Relaxed surfaces of UV2O6 (P-31m)

Miller indices refer to the conventional cell with roughly a = 5.0 Å, c = 4.9 Å. A slab's termination, or an adsorbate's site, needn't be the most stable one. Unless it was free, the lattice is the bulk crystal's, which may come from another functional.

A (10-11) slab (96 O, 16 U and 32 V atoms, net moment 64 μB), relaxed in r2SCAN:
144
Lattice="10.0304 0 0 -0.1604 12.8678 0 0 0 27.4619" pbc="T T F"
O 1.299 6.37 7.81
O 6.314 6.37 7.81
O 3.685 12.801 7.797
O 8.7 12.801 7.797
O 3.302 2.609 8.108
O 8.317 2.609 8.108
O 0.725 9.042 8.114
O 5.74 9.042 8.114
V 2.615 0.891 8.52
V 7.631 0.891 8.52
V 0.045 7.316 8.521
V 5.06 7.316 8.521
O 4.004 5.515 8.623
O 9.019 5.515 8.623
O 1.387 11.955 8.636
O 6.402 11.955 8.636
O 3.307 7.979 8.841
O 8.322 7.979 8.841
O 0.856 1.552 8.858
O 5.871 1.552 8.858
U 4.888 3.534 8.947
U 9.903 3.534 8.947
U 2.286 9.97 8.969
U 7.301 9.97 8.969
V 2.449 6.223 9.369
V 7.465 6.223 9.369
V 4.841 12.651 9.359
V 9.856 12.651 9.359
O 1.589 4.457 9.781
O 6.604 4.457 9.781
O 3.984 10.878 9.763
O 8.999 10.878 9.763
O 3.342 0.727 10.177
O 8.357 0.727 10.177
O 0.789 7.175 10.176
O 5.805 7.175 10.176
O 4.012 3.496 10.866
O 9.027 3.496 10.866
O 1.44 9.948 10.921
O 6.455 9.948 10.921
O 3.136 6.165 11.172
O 8.151 6.165 11.172
O 0.493 12.547 11.19
O 5.509 12.547 11.19
V 2.378 4.357 11.563
V 7.393 4.357 11.563
V 4.758 10.765 11.586
V 9.773 10.765 11.586
O 3.974 9.037 11.838
O 8.989 9.037 11.838
O 1.49 2.614 11.868
O 6.505 2.614 11.868
U 2.352 0.651 12.169
U 7.367 0.651 12.169
U 4.861 7.068 12.173
U 9.877 7.068 12.173
O 0.751 5.112 12.362
O 5.766 5.112 12.362
O 3.136 11.563 12.382
O 8.151 11.563 12.382
V 4.864 3.382 12.646
V 9.879 3.382 12.646
V 2.349 9.842 12.647
V 7.364 9.842 12.647
O 4.101 1.633 13.005
O 9.116 1.633 13.005
O 1.572 8.087 12.996
O 6.587 8.087 12.996
O 3.249 4.285 13.292
O 8.264 4.285 13.292
O 0.67 10.695 13.287
O 5.685 10.695 13.287
O 1.517 0.63 14.174
O 6.532 0.63 14.174
O 3.953 7.04 14.17
O 8.968 7.04 14.17
O 0.615 3.238 14.466
O 5.63 3.238 14.466
O 3.101 9.692 14.457
O 8.116 9.692 14.457
V 4.853 1.483 14.815
V 9.868 1.483 14.815
V 2.338 7.943 14.816
V 7.353 7.943 14.816
O 1.436 6.213 15.099
O 6.451 6.213 15.099
O 3.905 12.63 15.079
O 8.921 12.63 15.079
U 2.34 4.257 15.289
U 7.356 4.257 15.289
U 4.85 10.674 15.293
U 9.865 10.674 15.293
O 3.228 2.288 15.624
O 8.243 2.288 15.624
O 0.697 8.711 15.594
O 5.712 8.711 15.594
V 2.444 0.559 15.876
V 7.459 0.559 15.876
V 4.824 6.968 15.899
V 9.839 6.968 15.899
O 4.066 5.159 16.29
O 9.081 5.159 16.29
O 1.533 11.646 16.272
O 6.548 11.646 16.272
O 0.747 1.377 16.541
O 5.762 1.377 16.541
O 3.19 7.829 16.595
O 8.205 7.829 16.595
O 1.397 4.15 17.286
O 6.412 4.15 17.286
O 3.86 10.598 17.285
O 8.875 10.598 17.285
O 3.218 0.447 17.699
O 8.233 0.447 17.699
O 0.598 6.867 17.681
O 5.613 6.867 17.681
V 4.752 5.102 18.093
V 9.768 5.102 18.093
V 2.201 11.542 18.103
V 7.216 11.542 18.103
U 4.916 1.355 18.493
U 9.931 1.355 18.493
U 2.314 7.791 18.515
U 7.329 7.791 18.515
O 3.895 3.346 18.621
O 8.91 3.346 18.621
O 1.331 9.773 18.604
O 6.346 9.773 18.604
O 3.198 5.81 18.839
O 8.213 5.81 18.839
O 0.639 12.238 18.826
O 5.654 12.238 18.826
V 2.142 4.009 18.941
V 7.157 4.009 18.941
V 4.586 10.433 18.942
V 9.602 10.433 18.942
O 1.462 2.283 19.348
O 6.477 2.283 19.348
O 3.9 8.716 19.354
O 8.915 8.716 19.354
O 0.888 4.955 19.652
O 5.903 4.955 19.652
O 3.356 11.392 19.665
O 8.372 11.392 19.665

A (11-20) slab (48 O, 8 U and 16 V atoms, net moment 32 μB), relaxed in r2SCAN:
72
Lattice="4.781 0 0 0 8.6124 0 0 0 34.668" pbc="T T F"
O 1.588 4.306 7.647
O 0.943 1.509 7.799
O 0.943 7.103 7.799
U 4.584 0 8.575
V 1.968 2.848 8.652
V 1.968 5.765 8.652
O 3.189 1.567 9.296
O 3.189 7.046 9.296
O 3.198 4.306 9.463
O 0.972 2.792 10.212
O 0.972 5.82 10.212
O 1.051 0 10.296
V 2.11 1.447 11.067
U 4.427 4.306 11.13
V 2.11 7.165 11.067
O 3.204 0 11.781
O 3.156 2.768 11.98
O 3.156 5.844 11.98
O 1.014 1.499 12.717
O 1.014 7.113 12.717
O 0.957 4.306 12.829
U 4.472 0 13.59
V 2.064 2.879 13.595
V 2.064 5.733 13.595
O 3.182 4.306 14.319
O 3.159 1.502 14.477
O 3.159 7.111 14.477
O 1.012 2.804 15.215
O 1.012 5.808 15.215
O 1.001 0 15.338
V 2.079 1.442 16.113
U 4.468 4.306 16.076
V 2.079 7.171 16.113
O 3.143 0 16.851
O 3.191 2.802 16.965
O 3.191 5.811 16.965
O 0.959 1.505 17.703
O 0.959 7.108 17.703
O 1.007 4.306 17.817
U 4.463 0 18.592
V 2.07 2.865 18.555
V 2.07 5.748 18.555
O 3.149 4.306 19.33
O 3.138 1.502 19.453
O 3.138 7.11 19.453
O 0.99 2.805 20.19
O 0.99 5.808 20.19
O 0.968 0 20.348
V 2.086 1.427 21.073
U 4.459 4.306 21.078
V 2.086 7.186 21.073
O 3.193 0 21.839
O 3.136 2.807 21.951
O 3.136 5.805 21.951
O 0.994 1.538 22.688
O 0.994 7.075 22.688
O 0.946 4.306 22.887
U 4.504 0 23.538
V 2.04 2.859 23.601
V 2.04 5.753 23.601
O 3.099 4.306 24.372
O 3.178 1.514 24.456
O 3.178 7.099 24.456
O 0.951 0 25.205
O 0.961 2.74 25.372
O 0.961 5.873 25.372
V 2.182 1.459 26.016
V 2.182 7.154 26.016
U 4.347 4.306 26.093
O 3.207 2.797 26.869
O 3.207 5.815 26.869
O 2.562 0 27.021

A (10-12) slab (72 O, 12 U and 24 V atoms, net moment 48 μB), relaxed in r2SCAN:
108
Lattice="9.8505 0 0 0.0817 10.03 0 0 0 28.1616" pbc="T T F"
O 2.571 9.51 7.613
O 7.431 7.934 7.774
O 9.409 0.277 7.926
U 6.709 5.904 8.229
O 8.89 5.344 8.4
O 4.406 1.469 8.542
V 1.156 9.672 8.474
O 4.621 6.548 8.647
U 7.489 9.703 8.838
O 5.49 4.145 8.996
O 0.728 8.164 9.136
O 5.479 9.107 9.216
V 3.763 0.118 9.323
O 0.727 3.274 9.441
V 3.789 5.033 9.655
O 1.859 0.586 9.762
O 6.995 1.543 9.784
V 9.77 4.889 9.762
O 1.889 5.659 9.772
V 5.177 2.526 10.001
O 6.791 6.635 10.116
O 3.399 3.358 10.319
V 4.958 7.504 10.273
O 3.329 8.401 10.375
O 8.397 4.002 10.74
O 8.246 8.972 10.676
O 4.419 0.869 10.986
U 1.513 7.372 11.003
U 1.517 2.362 11.053
O 4.371 5.854 11.229
O 9.412 6.318 11.181
O 9.387 1.463 11.403
V 7.697 2.396 11.487
O 5.891 3.153 11.682
V 7.657 7.378 11.672
O 5.814 8.232 11.854
O 0.791 4.141 12.094
O 0.859 9.096 12.084
V 8.93 9.87 12.342
O 7.116 0.766 12.51
V 8.82 4.718 12.526
O 7.172 5.722 12.645
O 2.141 1.473 12.856
O 2.15 6.521 12.867
U 5.242 10.027 12.881
U 5.238 4.846 12.994
O 8.288 3.206 13.307
O 3.267 4.008 13.347
O 8.359 8.241 13.262
O 3.338 9.055 13.388
V 1.618 9.832 13.727
V 1.576 4.848 13.755
O 9.609 0.556 14.05
O 9.649 5.661 13.998
O 4.596 1.676 14.112
O 4.637 6.6 14.163
V 2.818 2.43 14.434
V 2.86 7.414 14.407
O 1.098 3.207 14.774
O 1.168 8.254 14.815
O 5.927 4.021 14.9
O 5.998 9.055 14.854
U 9.048 7.416 15.167
O 2.213 0.759 15.306
U 9.044 2.234 15.281
O 2.286 5.74 15.295
O 7.115 6.539 15.516
V 5.466 7.544 15.636
O 7.088 1.466 15.651
V 5.356 2.391 15.82
O 3.576 3.166 16.078
O 3.645 8.12 16.067
O 8.472 4.03 16.307
V 6.629 4.884 16.489
O 8.395 9.108 16.48
V 6.589 9.865 16.674
O 4.818 0.769 16.758
O 0.065 6.408 16.932
O 4.875 5.943 16.981
U 2.918 9.899 17.108
O 9.785 1.363 17.176
U 2.923 4.89 17.159
O 5.889 8.26 17.422
O 6.04 3.289 17.486
O 1.106 3.86 17.786
O 1.037 8.904 17.843
V 9.328 4.757 17.889
O 7.495 5.627 18.046
V 9.109 9.736 18.16
O 7.209 0.688 18.377
O 2.495 1.645 18.399
O 2.546 6.603 18.389
V 4.516 7.373 18.399
V 0.647 7.229 18.507
O 3.709 8.988 18.721
V 0.591 2.113 18.839
O 8.808 3.154 18.945
O 3.707 4.097 19.026
O 8.797 8.116 19.166
U 6.797 2.559 19.323
O 9.665 5.713 19.514
O 9.798 0.763 19.62
V 3.279 2.589 19.688
O 5.396 6.917 19.761
U 7.577 6.357 19.933
O 4.795 1.955 20.236
O 6.855 4.328 20.387
O 1.865 2.752 20.549

A (11-22) slab (96 O, 16 U and 32 V atoms, net moment 64 μB), relaxed in r2SCAN with the first 54 atoms held:
144
Lattice="8.6124 0 0 0 13.7412 0 0 0 29.3775" pbc="T T F"
O 0 1.877 12.91
O 0 8.747 12.91
O 2.78 1.726 13.002
O 5.832 1.726 13.002
O 2.78 8.596 13.002
O 5.832 8.596 13.002
V 1.475 3.153 13.147
V 7.137 3.153 13.147
U 0 6.576 13.1
V 1.475 10.024 13.147
V 7.137 10.024 13.147
U 0 13.447 13.1
O 0 4.433 13.379
O 2.794 4.473 13.389
O 5.818 4.473 13.389
O 0 11.304 13.379
O 2.794 11.343 13.389
O 5.818 11.343 13.389
O 1.512 6.8 14.689
O 4.306 6.839 14.699
O 7.1 6.8 14.689
O 1.512 13.67 14.689
O 4.306 13.71 14.699
O 7.1 13.67 14.689
V 2.831 1.248 14.931
V 5.781 1.248 14.931
V 2.831 8.119 14.931
V 5.781 8.119 14.931
U 4.306 4.696 14.978
U 4.306 11.567 14.978
O 1.526 2.676 15.076
O 7.086 2.676 15.076
O 1.526 9.546 15.076
O 7.086 9.546 15.076
O 4.306 2.525 15.168
O 4.306 9.396 15.168
O 0 5.145 16.399
O 0 12.016 16.399
O 2.78 4.994 16.491
O 5.832 4.994 16.491
O 2.78 11.865 16.491
O 5.832 11.865 16.491
U 0 2.974 16.59
V 1.475 6.422 16.636
V 7.137 6.422 16.636
U 0 9.845 16.59
V 1.475 13.292 16.636
V 7.137 13.292 16.636
O 0 0.831 16.869
O 2.794 0.87 16.879
O 5.818 0.87 16.879
O 0 7.701 16.869
O 2.794 7.741 16.879
O 5.818 7.741 16.879
O 5.414 0.321 7.309
O 5.414 7.192 7.309
O 2.466 0.136 7.695
O 4.191 2.921 7.684
O 2.466 7.006 7.695
O 4.191 9.792 7.684
O 7.044 2.938 8.017
O 1.402 2.995 8.039
U 4.189 5.455 7.991
O 7.044 9.809 8.017
O 1.402 9.865 8.039
U 4.189 12.325 7.991
V 5.677 1.888 8.097
V 5.677 8.758 8.097
V 2.706 1.866 8.16
V 2.706 8.737 8.16
O 8.594 5.377 9.241
O 8.594 12.248 9.241
O 2.86 5.213 9.537
O 5.715 5.334 9.453
O 2.86 12.083 9.537
O 5.715 12.205 9.453
O 8.549 1.026 9.583
U 8.546 3.272 9.616
V 1.452 6.653 9.581
O 8.549 7.897 9.583
U 8.546 10.143 9.616
V 1.452 13.524 9.581
O 5.754 1.245 9.803
V 7.139 6.629 9.787
O 5.754 8.115 9.803
V 7.139 13.499 9.787
O 2.766 1.331 9.894
O 2.766 8.202 9.894
O 1.457 3.534 11.198
O 4.28 3.506 11.191
O 7.09 3.531 11.176
O 1.457 10.404 11.198
O 4.28 10.376 11.191
O 7.09 10.401 11.176
V 5.69 4.848 11.448
V 5.69 11.719 11.448
U 4.303 1.426 11.525
V 2.838 4.821 11.466
O 1.468 6.281 11.473
U 4.303 8.297 11.525
V 2.838 11.692 11.466
O 1.468 13.152 11.473
O 7.053 6.326 11.599
O 7.053 13.196 11.599
O 4.257 6.148 11.689
O 4.257 13.018 11.689
O 1.546 3.142 18.152
O 7.129 3.169 18.182
O 4.311 3.324 18.247
O 1.546 10.012 18.152
O 7.129 10.04 18.182
O 4.311 10.194 18.247
U 4.315 1.173 18.453
V 2.875 4.588 18.546
O 1.448 5.974 18.534
O 7.158 5.979 18.537
U 4.315 8.044 18.453
V 2.875 11.459 18.546
O 1.448 12.845 18.534
O 7.158 12.85 18.537
V 5.801 4.635 18.602
V 5.801 11.505 18.602
O 4.314 5.879 18.708
O 4.314 12.75 18.708
O 0.054 1.337 19.799
O 0.054 8.208 19.799
V 1.469 2.628 19.892
V 7.189 2.573 19.912
V 7.189 9.444 19.912
V 1.469 9.498 19.892
O 2.752 1.481 20.042
O 5.864 1.46 19.972
O 5.864 8.33 19.972
O 2.752 8.352 20.042
U 0.12 5.994 20.139
U 0.12 12.864 20.139
O 6.079 4.196 20.198
O 2.448 4.322 20.198
O 6.079 11.066 20.198
O 2.448 11.193 20.198
O 0.01 3.612 20.62
O 0.01 10.483 20.62
O 7.903 6.238 21.699
O 7.903 13.109 21.699
